Relaxed surfaces of InSbTe3 (P21/m)

Miller indices refer to the conventional cell with roughly a = 7.3 Å, b = 4.3 Å, c = 10.3 Å, beta = 90.5°. A slab's termination, or an adsorbate's site, needn't be the most stable one. Unless it was free, the lattice is the bulk crystal's, which may come from another functional.

A (001) slab (2 In, 2 Sb and 6 Te atoms), relaxed in r2SCAN+rVV10:
10
Lattice="4.2654 0 0 0 7.3081 0 0 0 21.5582" pbc="T T F"
Te 1.066 3.148 7.166
Te 3.199 6.826 7.22
In 1.066 0.689 8.848
Sb 3.199 4.376 8.773
Te 3.199 1.793 10.737
Te 1.066 5.626 10.821
In 3.199 6.73 12.71
Sb 1.066 3.042 12.785
Te 1.066 0.593 14.339
Te 3.199 4.271 14.392
